Relaxed structures: P63/mmc V2AlC(0001) on Pnma Ca2SiO4(100)

14 cells of V2AlC(0001) on 3 of Ca2SiO4(100), with [1-100] along [001]; the film is strained by +1.7% and +0.4% in the plane and −0.7% along its normal. The learned potential PET-MAD placed the film on the substrate, for up to three pairs of terminations. DFT then relaxed up to 6 Å on each side of the interface, with the rest of the substrate held and the rest of the film rigid, and the same atoms of each slab alone.

The interface (28 Al, 28 C, 48 Ca, 96 O, 24 Si and 56 V atoms), relaxed in r2SCAN+rVV10:
280
Lattice="5.0723 0 0 0 20.2354 0 0 0 48" pbc="T T F"
Ca 2.29 5.062 7.069
Ca 2.29 11.807 7.069
Ca 2.29 18.552 7.069
O 1.528 0.314 7.426
O 1.532 3.062 7.428
O 1.528 7.059 7.426
O 1.532 9.807 7.428
O 1.528 13.804 7.426
O 1.532 16.552 7.428
Si 2.108 1.687 8.125
Si 2.108 8.432 8.125
Si 2.108 15.177 8.125
O 3.705 1.685 8.326
O 3.705 8.431 8.326
O 3.705 15.176 8.326
O 3.593 5.06 8.761
O 3.593 11.805 8.761
O 3.593 18.55 8.761
Ca 5.015 0.055 9.197
Ca 5.016 3.319 9.195
Ca 5.015 6.8 9.197
Ca 5.016 10.064 9.195
Ca 5.015 13.545 9.197
Ca 5.016 16.809 9.195
O 1.408 1.686 9.64
O 1.408 8.431 9.64
O 1.408 15.177 9.64
O 1.275 5.059 10.155
O 1.275 11.804 10.155
O 1.275 18.55 10.155
Si 2.891 5.059 10.283
Si 2.891 11.804 10.283
Si 2.891 18.549 10.283
O 3.541 3.753 11.017
O 3.541 6.364 11.019
O 3.541 10.498 11.017
O 3.541 13.11 11.019
O 3.541 17.243 11.017
O 3.541 19.855 11.019
Ca 2.571 1.687 11.588
Ca 2.571 8.432 11.588
Ca 2.571 15.177 11.588
Ca 0.053 5.059 12.285
Ca 0.053 11.804 12.285
Ca 0.053 18.549 12.285
O 1.028 0.372 12.915
O 1.028 3 12.915
O 1.028 7.117 12.915
O 1.028 9.745 12.915
O 1.028 13.862 12.915
O 1.028 16.491 12.915
Si 0.366 1.686 13.654
O 3.812 1.686 13.697
Si 0.366 8.431 13.654
O 3.812 8.431 13.697
Si 0.366 15.177 13.654
O 3.812 15.177 13.697
O 4.046 5.059 14.298
O 4.046 11.804 14.298
O 4.046 18.549 14.298
Ca 2.536 0 14.736
Ca 2.536 3.373 14.736
Ca 2.536 6.745 14.736
Ca 2.536 10.118 14.736
Ca 2.536 13.49 14.736
Ca 2.536 16.863 14.736
O 1.026 1.686 15.173
O 1.026 8.431 15.173
O 1.026 15.177 15.173
O 1.26 5.059 15.775
Si 4.707 5.059 15.817
O 1.26 11.804 15.775
Si 4.707 11.804 15.817
O 1.26 18.549 15.775
Si 4.707 18.549 15.817
O 4.044 3.745 16.556
O 4.044 6.373 16.556
O 4.044 10.49 16.556
O 4.044 13.118 16.556
O 4.044 17.235 16.556
O 4.044 19.863 16.556
Ca 5.019 1.686 17.186
Ca 5.019 8.431 17.186
Ca 5.019 15.177 17.186
Ca 2.483 5.059 17.872
Ca 2.483 11.804 17.872
Ca 2.483 18.549 17.872
O 1.508 0.372 18.502
O 1.508 3 18.502
O 1.508 7.117 18.502
O 1.508 9.745 18.502
O 1.508 13.862 18.502
O 1.508 16.491 18.502
Si 2.17 1.686 19.241
Si 2.17 8.431 19.241
Si 2.17 15.177 19.241
O 3.796 1.686 19.283
O 3.796 8.431 19.283
O 3.796 15.177 19.283
O 3.563 5.059 19.885
O 3.563 11.804 19.885
O 3.563 18.549 19.885
Ca 0 0 20.322
Ca 0 3.373 20.322
Ca 0 6.745 20.322
Ca 0 10.118 20.322
Ca 0 13.49 20.322
Ca 0 16.863 20.322
O 1.51 1.686 20.76
O 1.51 8.431 20.76
O 1.51 15.177 20.76
O 1.276 5.059 21.361
Si 2.902 5.059 21.404
O 1.276 11.804 21.361
Si 2.902 11.804 21.404
O 1.276 18.549 21.361
Si 2.902 18.549 21.404
O 3.564 3.745 22.143
O 3.564 6.373 22.143
O 3.564 10.49 22.143
O 3.564 13.118 22.143
O 3.564 17.235 22.143
O 3.564 19.863 22.143
Ca 2.59 1.686 22.773
Ca 2.59 8.431 22.773
Ca 2.59 15.177 22.773
Ca 0.034 4.957 23.465
Ca 0.004 11.769 23.462
Ca 0.023 18.538 23.476
O 0.859 2.905 23.815
O 0.976 7.055 23.926
O 0.987 13.811 23.904
O 0.977 16.466 23.928
O 1.007 9.705 24.02
O 1.056 0.309 24.126
Si 0.358 15.13 24.631
Si 0.375 8.369 24.702
Si 0.448 1.685 24.791
O 3.823 15.114 24.872
O 3.837 8.372 24.95
O 3.957 1.625 25.273
O 3.954 11.707 25.52
O 3.995 18.455 25.538
Ca 2.522 6.574 25.663
Ca 2.471 13.384 25.851
Ca 2.471 16.829 25.921
Ca 2.509 20.117 26.006
O 4.14 5.07 26.066
Ca 2.414 10.116 26.067
O 1.132 15.109 26.077
O 1.303 1.811 26.19
O 1.13 8.274 26.161
Ca 2.774 3.315 26.787
O 1.498 5.08 26.872
O 1.147 11.827 26.883
O 1.182 18.432 26.915
Si 4.618 11.797 27.046
Si 4.654 18.334 27.059
Si 0.004 5.029 27.407
Ca 4.993 1.306 27.747
Ca 4.781 8.412 27.742
O 3.917 13.103 27.736
Ca 4.905 15.024 27.709
O 4.005 16.986 27.718
O 4.015 10.486 27.818
O 3.991 19.583 27.88
O 4.707 3.664 28.308
O 4.732 6.214 28.536
V 3.815 10.571 29.968
V 1.287 12.11 30.042
V 3.826 13.523 29.985
V 3.826 16.503 29.99
V 3.812 19.452 29.971
V 1.221 3.402 30.117
V 3.839 4.852 30.057
V 1.221 6.368 30.108
V 1.29 17.911 30.051
V 1.33 0.628 30.214
V 3.798 2.045 30.212
V 3.809 7.716 30.206
V 1.329 9.155 30.193
V 1.355 15.009 30.174
C 2.984 12.077 31.031
C 2.982 17.94 31.038
C 0.433 10.658 31.08
C 0.438 13.534 31.101
C 3.055 15.009 31.102
C 0.44 16.482 31.102
C 0.429 19.356 31.091
C 3.008 0.575 31.206
C 2.912 3.467 31.19
C 0.415 4.882 31.159
C 2.926 6.278 31.164
C 0.428 7.755 31.241
C 3.008 9.205 31.189
C 0.416 2.014 31.258
V 2.141 10.677 32.241
V 4.663 12.098 32.201
V 2.158 13.541 32.233
V 4.666 15.008 32.223
V 2.157 16.471 32.237
V 4.66 17.914 32.207
V 4.658 0.529 32.296
V 2.115 2.01 32.336
V 4.635 3.469 32.317
V 2.097 4.891 32.261
V 4.636 6.301 32.306
V 2.124 7.759 32.316
V 4.659 9.238 32.279
V 2.137 19.328 32.254
Al 1.268 0.55 34.422
Al 3.805 1.995 34.422
Al 1.268 3.44 34.422
Al 3.805 4.886 34.422
Al 1.268 6.331 34.422
Al 3.805 7.777 34.422
Al 1.268 9.222 34.422
Al 3.805 10.667 34.422
Al 1.268 12.113 34.422
Al 3.805 13.558 34.422
Al 1.268 15.004 34.422
Al 3.805 16.449 34.422
Al 1.268 17.894 34.422
Al 3.805 19.34 34.422
V 4.655 0.55 36.561
V 2.119 1.996 36.561
V 4.655 3.441 36.561
V 2.119 4.886 36.561
V 4.655 6.332 36.561
V 2.119 7.777 36.561
V 4.655 9.222 36.561
V 2.119 10.668 36.561
V 4.655 12.113 36.561
V 2.119 13.559 36.561
V 4.655 15.004 36.561
V 2.119 16.449 36.561
V 4.655 17.895 36.561
V 2.119 19.34 36.561
C 2.966 0.55 37.68
C 0.43 1.996 37.68
C 2.966 3.441 37.68
C 0.43 4.887 37.68
C 2.966 6.332 37.68
C 0.43 7.777 37.68
C 2.966 9.223 37.68
C 0.43 10.668 37.68
C 2.966 12.114 37.68
C 0.43 13.559 37.68
C 2.966 15.004 37.68
C 0.43 16.45 37.68
C 2.966 17.895 37.68
C 0.43 19.34 37.68
V 1.279 0.549 38.791
V 3.815 1.995 38.791
V 1.279 3.44 38.791
V 3.815 4.886 38.791
V 1.279 6.331 38.791
V 3.815 7.776 38.791
V 1.279 9.222 38.791
V 3.815 10.667 38.791
V 1.279 12.113 38.791
V 3.815 13.558 38.791
V 1.279 15.003 38.791
V 3.815 16.449 38.791
V 1.279 17.894 38.791
V 3.815 19.34 38.791
Al 4.672 0.554 40.988
Al 2.136 2 40.988
Al 4.672 3.445 40.988
Al 2.136 4.89 40.988
Al 4.672 6.336 40.988
Al 2.136 7.781 40.988
Al 4.672 9.226 40.988
Al 2.136 10.672 40.988
Al 4.672 12.117 40.988
Al 2.136 13.563 40.988
Al 4.672 15.008 40.988
Al 2.136 16.453 40.988
Al 4.672 17.899 40.988
Al 2.136 19.344 40.988

The strained slab of P63/mmc V2AlC(0001) alone (28 Al, 28 C and 56 V atoms), relaxed in r2SCAN+rVV10:
112
Lattice="5.0723 0 0 0 20.2354 0 0 0 24" pbc="T T F"
V 1.306 0.532 6.548
V 3.842 1.978 6.548
V 1.306 3.423 6.548
V 3.842 4.869 6.548
V 1.306 6.314 6.548
V 3.842 7.759 6.548
V 1.306 9.205 6.548
V 3.842 10.65 6.548
V 1.306 12.095 6.548
V 3.842 13.541 6.548
V 1.306 14.986 6.548
V 3.842 16.432 6.548
V 1.306 17.877 6.548
V 3.842 19.322 6.548
C 2.992 0.532 7.571
C 0.456 1.978 7.571
C 2.992 3.423 7.571
C 0.456 4.869 7.571
C 2.992 6.314 7.571
C 0.456 7.759 7.571
C 2.992 9.205 7.571
C 0.456 10.65 7.571
C 2.992 12.096 7.571
C 0.456 13.541 7.571
C 2.992 14.986 7.571
C 0.456 16.432 7.571
C 2.992 17.877 7.571
C 0.456 19.323 7.571
V 4.681 0.533 8.712
V 2.145 1.978 8.712
V 4.681 3.424 8.712
V 2.145 4.869 8.712
V 4.681 6.314 8.712
V 2.145 7.76 8.712
V 4.681 9.205 8.712
V 2.145 10.65 8.712
V 4.681 12.096 8.712
V 2.145 13.541 8.712
V 4.681 14.987 8.712
V 2.145 16.432 8.712
V 4.681 17.877 8.712
V 2.145 19.323 8.712
Al 1.291 0.533 10.872
Al 3.827 1.978 10.872
Al 1.291 3.424 10.872
Al 3.827 4.869 10.872
Al 1.291 6.314 10.872
Al 3.827 7.76 10.872
Al 1.291 9.205 10.872
Al 3.827 10.651 10.872
Al 1.291 12.096 10.872
Al 3.827 13.541 10.872
Al 1.291 14.987 10.872
Al 3.827 16.432 10.872
Al 1.291 17.878 10.872
Al 3.827 19.323 10.872
V 4.678 0.533 13.01
V 2.142 1.979 13.01
V 4.678 3.424 13.01
V 2.142 4.869 13.01
V 4.678 6.315 13.01
V 2.142 7.76 13.01
V 4.678 9.206 13.01
V 2.142 10.651 13.01
V 4.678 12.096 13.01
V 2.142 13.542 13.01
V 4.678 14.987 13.01
V 2.142 16.433 13.01
V 4.678 17.878 13.01
V 2.142 19.323 13.01
C 2.989 0.534 14.129
C 0.453 1.979 14.129
C 2.989 3.425 14.129
C 0.453 4.87 14.129
C 2.989 6.315 14.129
C 0.453 7.761 14.129
C 2.989 9.206 14.129
C 0.453 10.651 14.129
C 2.989 12.097 14.129
C 0.453 13.542 14.129
C 2.989 14.988 14.129
C 0.453 16.433 14.129
C 2.989 17.878 14.129
C 0.453 19.324 14.129
V 1.301 0.533 15.24
V 3.837 1.978 15.24
V 1.301 3.424 15.24
V 3.837 4.869 15.24
V 1.301 6.314 15.24
V 3.837 7.76 15.24
V 1.301 9.205 15.24
V 3.837 10.65 15.24
V 1.301 12.096 15.24
V 3.837 13.541 15.24
V 1.301 14.987 15.24
V 3.837 16.432 15.24
V 1.301 17.877 15.24
V 3.837 19.323 15.24
Al 4.694 0.537 17.437
Al 2.158 1.983 17.437
Al 4.694 3.428 17.437
Al 2.158 4.873 17.437
Al 4.694 6.319 17.437
Al 2.158 7.764 17.437
Al 4.694 9.21 17.437
Al 2.158 10.655 17.437
Al 4.694 12.1 17.437
Al 2.158 13.546 17.437
Al 4.694 14.991 17.437
Al 2.158 16.436 17.437
Al 4.694 17.882 17.437
Al 2.158 19.327 17.437

The interface (28 Al, 28 C, 48 Ca, 96 O, 24 Si and 56 V atoms), relaxed in r2SCAN+rVV10:
280
Lattice="5.0723 0 0 0 20.2354 0 0 0 48" pbc="T T F"
Ca 2.29 5.062 6.964
Ca 2.29 11.807 6.964
Ca 2.29 18.552 6.964
O 1.528 0.314 7.322
O 1.532 3.062 7.324
O 1.528 7.059 7.322
O 1.532 9.807 7.324
O 1.528 13.804 7.322
O 1.532 16.552 7.324
Si 2.108 1.687 8.02
Si 2.108 8.432 8.02
Si 2.108 15.177 8.02
O 3.705 1.685 8.222
O 3.705 8.431 8.222
O 3.705 15.176 8.222
O 3.593 5.06 8.657
O 3.593 11.805 8.657
O 3.593 18.55 8.657
Ca 5.015 0.055 9.093
Ca 5.016 3.319 9.09
Ca 5.015 6.8 9.093
Ca 5.016 10.064 9.09
Ca 5.015 13.545 9.093
Ca 5.016 16.809 9.09
O 1.408 1.686 9.536
O 1.408 8.431 9.536
O 1.408 15.177 9.536
O 1.275 5.059 10.051
O 1.275 11.804 10.051
O 1.275 18.55 10.051
Si 2.891 5.059 10.179
Si 2.891 11.804 10.179
Si 2.891 18.549 10.179
O 3.541 3.753 10.912
O 3.541 6.364 10.914
O 3.541 10.498 10.912
O 3.541 13.11 10.914
O 3.541 17.243 10.912
O 3.541 19.855 10.914
Ca 2.571 1.687 11.483
Ca 2.571 8.432 11.483
Ca 2.571 15.177 11.483
Ca 0.053 5.059 12.181
Ca 0.053 11.804 12.181
Ca 0.053 18.549 12.181
O 1.028 0.372 12.811
O 1.028 3 12.811
O 1.028 7.117 12.811
O 1.028 9.745 12.811
O 1.028 13.862 12.811
O 1.028 16.491 12.811
Si 0.366 1.686 13.55
O 3.812 1.686 13.592
Si 0.366 8.431 13.55
O 3.812 8.431 13.592
Si 0.366 15.177 13.55
O 3.812 15.177 13.592
O 4.046 5.059 14.194
O 4.046 11.804 14.194
O 4.046 18.549 14.194
Ca 2.536 0 14.631
Ca 2.536 3.373 14.631
Ca 2.536 6.745 14.631
Ca 2.536 10.118 14.631
Ca 2.536 13.49 14.631
Ca 2.536 16.863 14.631
O 1.026 1.686 15.069
O 1.026 8.431 15.069
O 1.026 15.177 15.069
O 1.26 5.059 15.67
Si 4.707 5.059 15.712
O 1.26 11.804 15.67
Si 4.707 11.804 15.712
O 1.26 18.549 15.67
Si 4.707 18.549 15.712
O 4.044 3.745 16.451
O 4.044 6.373 16.451
O 4.044 10.49 16.451
O 4.044 13.118 16.451
O 4.044 17.235 16.451
O 4.044 19.863 16.451
Ca 5.019 1.686 17.081
Ca 5.019 8.431 17.081
Ca 5.019 15.177 17.081
Ca 2.483 5.059 17.768
Ca 2.483 11.804 17.768
Ca 2.483 18.549 17.768
O 1.508 0.372 18.398
O 1.508 3 18.398
O 1.508 7.117 18.398
O 1.508 9.745 18.398
O 1.508 13.862 18.398
O 1.508 16.491 18.398
Si 2.17 1.686 19.137
Si 2.17 8.431 19.137
Si 2.17 15.177 19.137
O 3.796 1.686 19.179
O 3.796 8.431 19.179
O 3.796 15.177 19.179
O 3.563 5.059 19.781
O 3.563 11.804 19.781
O 3.563 18.549 19.781
Ca 0 0 20.218
Ca 0 3.373 20.218
Ca 0 6.745 20.218
Ca 0 10.118 20.218
Ca 0 13.49 20.218
Ca 0 16.863 20.218
O 1.51 1.686 20.655
O 1.51 8.431 20.655
O 1.51 15.177 20.655
O 1.276 5.059 21.257
Si 2.902 5.059 21.299
O 1.276 11.804 21.257
Si 2.902 11.804 21.299
O 1.276 18.549 21.257
Si 2.902 18.549 21.299
O 3.564 3.745 22.038
O 3.564 6.373 22.038
O 3.564 10.49 22.038
O 3.564 13.118 22.038
O 3.564 17.235 22.038
O 3.564 19.863 22.038
Ca 2.59 1.686 22.668
Ca 2.59 8.431 22.668
Ca 2.59 15.177 22.668
Ca 0.035 5.047 23.362
Ca 0.002 11.806 23.401
Ca 0.035 18.567 23.363
O 0.952 7.195 23.841
O 0.95 16.417 23.837
O 0.984 0.382 23.944
O 0.98 2.991 23.936
O 1.062 9.841 23.945
O 1.061 13.772 23.946
Si 0.371 8.517 24.613
Si 0.37 15.096 24.612
Si 0.319 1.688 24.667
O 3.826 8.558 24.748
O 3.826 15.056 24.748
O 3.775 1.689 24.879
O 3.925 4.911 25.332
O 3.92 18.707 25.331
Ca 2.511 6.726 25.623
Ca 2.509 16.892 25.615
O 4.069 11.809 25.745
Ca 2.402 3.419 25.857
Ca 2.527 10.167 25.924
Ca 2.528 13.452 25.93
Ca 2.4 20.198 25.886
O 1.111 8.465 26.086
O 1.111 15.152 26.085
O 1.004 1.694 26.179
O 1.176 5.144 26.507
O 1.171 18.466 26.506
Si 4.67 5.185 26.788
Si 4.665 18.431 26.785
O 1.31 11.808 26.94
Si 4.802 11.81 27.226
O 4.04 6.591 27.256
O 4.031 17.028 27.255
Ca 4.766 1.696 27.863
O 4.155 4.025 27.88
Ca 5.043 8.354 27.875
Ca 5.044 15.27 27.874
O 4.149 19.595 27.874
O 4.237 10.491 28.077
O 4.237 13.13 28.075
Al 4.026 4.36 29.8
Al 4.027 19.265 29.798
Al 4.089 10.37 30.025
Al 4.089 13.253 30.023
Al 1.408 6.017 30.246
Al 1.407 17.607 30.246
Al 1.5 0.337 30.259
Al 1.498 3.051 30.265
Al 1.718 8.892 30.261
Al 1.569 11.813 30.287
Al 1.718 14.731 30.26
Al 3.9 7.244 30.368
Al 3.901 16.379 30.367
Al 3.849 1.694 30.512
V 2.377 4.572 32.333
V 4.896 8.902 32.27
V 2.397 10.363 32.341
V 4.917 11.812 32.256
V 2.397 13.262 32.341
V 4.896 14.722 32.27
V 2.377 19.054 32.332
V 4.889 0.237 32.385
V 4.887 3.152 32.386
V 4.894 5.977 32.383
V 2.34 7.443 32.401
V 2.34 16.182 32.401
V 4.894 17.647 32.383
V 2.304 1.693 32.462
C 3.222 8.912 33.446
C 0.685 10.365 33.406
C 3.235 11.812 33.426
C 0.685 13.26 33.406
C 3.222 14.713 33.446
C 3.202 0.245 33.498
C 0.634 1.694 33.52
C 3.201 3.143 33.498
C 0.692 4.573 33.485
C 3.204 6.012 33.484
C 0.651 7.465 33.464
C 0.651 16.159 33.463
C 3.204 17.612 33.483
C 0.692 19.051 33.484
V 4.08 10.369 34.537
V 1.529 11.812 34.541
V 4.08 13.255 34.537
V 1.514 0.239 34.609
V 4.044 1.694 34.604
V 1.514 3.15 34.608
V 4.052 4.585 34.597
V 1.523 6.023 34.59
V 4.061 7.482 34.569
V 1.517 8.927 34.559
V 1.517 14.697 34.559
V 4.062 16.142 34.569
V 1.523 17.601 34.589
V 4.052 19.04 34.597
Al 4.912 0.249 36.712
Al 2.376 1.694 36.712
Al 4.912 3.139 36.712
Al 2.376 4.585 36.712
Al 4.912 6.03 36.712
Al 2.376 7.476 36.712
Al 4.912 8.921 36.712
Al 2.376 10.366 36.712
Al 4.912 11.812 36.712
Al 2.376 13.257 36.712
Al 4.912 14.702 36.712
Al 2.376 16.148 36.712
Al 4.912 17.593 36.712
Al 2.376 19.039 36.712
V 1.525 0.251 38.857
V 4.061 1.696 38.857
V 1.525 3.142 38.857
V 4.061 4.587 38.857
V 1.525 6.032 38.857
V 4.061 7.478 38.857
V 1.525 8.923 38.857
V 4.061 10.369 38.857
V 1.525 11.814 38.857
V 4.061 13.259 38.857
V 1.525 14.705 38.857
V 4.061 16.15 38.857
V 1.525 17.596 38.857
V 4.061 19.041 38.857
C 3.212 0.251 39.976
C 0.675 1.696 39.976
C 3.212 3.141 39.976
C 0.675 4.587 39.976
C 3.212 6.032 39.976
C 0.675 7.477 39.976
C 3.212 8.923 39.976
C 0.675 10.368 39.976
C 3.212 11.814 39.976
C 0.675 13.259 39.976
C 3.212 14.704 39.976
C 0.675 16.15 39.976
C 3.212 17.595 39.976
C 0.675 19.041 39.976
V 4.899 0.248 41.022
V 2.363 1.694 41.022
V 4.899 3.139 41.022
V 2.363 4.584 41.022
V 4.899 6.03 41.022
V 2.363 7.475 41.022
V 4.899 8.921 41.022
V 2.363 10.366 41.022
V 4.899 11.811 41.022
V 2.363 13.257 41.022
V 4.899 14.702 41.022
V 2.363 16.148 41.022
V 4.899 17.593 41.022
V 2.363 19.038 41.022

The strained slab of P63/mmc V2AlC(0001) alone (28 Al, 28 C and 56 V atoms), relaxed in r2SCAN+rVV10:
112
Lattice="5.0723 0 0 0 20.2354 0 0 0 24" pbc="T T F"
Al 1.493 0.249 6.639
Al 4.029 1.694 6.64
Al 1.493 3.139 6.64
Al 4.029 4.585 6.64
Al 1.493 6.03 6.64
Al 4.029 7.476 6.64
Al 1.493 8.921 6.64
Al 4.029 10.367 6.64
Al 1.493 11.812 6.64
Al 4.029 13.257 6.64
Al 1.493 14.703 6.64
Al 4.029 16.148 6.64
Al 1.493 17.593 6.639
Al 4.029 19.039 6.64
V 4.878 0.249 8.77
V 2.342 1.694 8.77
V 4.878 3.139 8.77
V 2.342 4.585 8.77
V 4.878 6.03 8.77
V 2.342 7.476 8.77
V 4.878 8.921 8.77
V 2.342 10.366 8.77
V 4.878 11.812 8.77
V 2.342 13.257 8.77
V 4.878 14.703 8.77
V 2.342 16.148 8.77
V 4.878 17.593 8.77
V 2.342 19.039 8.77
C 3.192 0.249 9.883
C 0.656 1.694 9.883
C 3.192 3.139 9.883
C 0.656 4.585 9.883
C 3.192 6.03 9.883
C 0.656 7.476 9.883
C 3.192 8.921 9.883
C 0.656 10.366 9.883
C 3.192 11.812 9.883
C 0.656 13.257 9.883
C 3.192 14.702 9.883
C 0.656 16.148 9.883
C 3.192 17.593 9.883
C 0.656 19.039 9.883
V 1.506 0.249 10.994
V 4.042 1.694 10.994
V 1.506 3.139 10.993
V 4.042 4.585 10.994
V 1.506 6.03 10.994
V 4.042 7.476 10.994
V 1.506 8.921 10.993
V 4.042 10.366 10.994
V 1.506 11.812 10.994
V 4.042 13.257 10.994
V 1.506 14.702 10.994
V 4.042 16.148 10.994
V 1.506 17.593 10.994
V 4.042 19.039 10.994
Al 4.895 0.248 13.127
Al 2.359 1.693 13.127
Al 4.895 3.139 13.127
Al 2.359 4.584 13.127
Al 4.895 6.029 13.127
Al 2.359 7.475 13.127
Al 4.895 8.92 13.127
Al 2.359 10.366 13.127
Al 4.895 11.811 13.127
Al 2.359 13.256 13.127
Al 4.895 14.702 13.127
Al 2.359 16.147 13.127
Al 4.895 17.593 13.127
Al 2.359 19.038 13.127
V 1.508 0.25 15.272
V 4.044 1.696 15.272
V 1.508 3.141 15.272
V 4.044 4.586 15.272
V 1.508 6.032 15.272
V 4.044 7.477 15.272
V 1.508 8.922 15.272
V 4.044 10.368 15.272
V 1.508 11.813 15.272
V 4.044 13.259 15.272
V 1.508 14.704 15.272
V 4.044 16.149 15.272
V 1.508 17.595 15.272
V 4.044 19.04 15.272
C 3.195 0.25 16.391
C 0.658 1.695 16.391
C 3.195 3.141 16.391
C 0.658 4.586 16.391
C 3.195 6.031 16.391
C 0.658 7.477 16.391
C 3.195 8.922 16.391
C 0.658 10.368 16.391
C 3.195 11.813 16.391
C 0.658 13.258 16.391
C 3.195 14.704 16.391
C 0.658 16.149 16.391
C 3.195 17.595 16.391
C 0.658 19.04 16.391
V 4.882 0.248 17.437
V 2.346 1.693 17.437
V 4.882 3.138 17.437
V 2.346 4.584 17.437
V 4.882 6.029 17.437
V 2.346 7.474 17.437
V 4.882 8.92 17.437
V 2.346 10.365 17.437
V 4.882 11.811 17.437
V 2.346 13.256 17.437
V 4.882 14.701 17.437
V 2.346 16.147 17.437
V 4.882 17.592 17.437
V 2.346 19.038 17.437
